Relaxed surfaces of CaSe (Fm-3m)

Miller indices refer to the conventional cell with roughly a = 5.9 Å. A slab's termination, or an adsorbate's site, needn't be the most stable one. Unless it was free, the lattice is the bulk crystal's, which may come from another functional.

A (100) slab (5 Ca and 5 Se atoms), relaxed in r2SCAN:
10
Lattice="4.1966 0 0 0 4.1966 0 0 0 26.8898" pbc="T T F"
Se 2.098 2.098 7.468
Ca 0 0 7.598
Se 0 0 10.493
Ca 2.098 2.098 10.456
Ca 0 0 13.445
Se 2.098 2.098 13.445
Se 0 0 16.397
Ca 2.098 2.098 16.433
Ca 0 0 19.292
Se 2.098 2.098 19.422
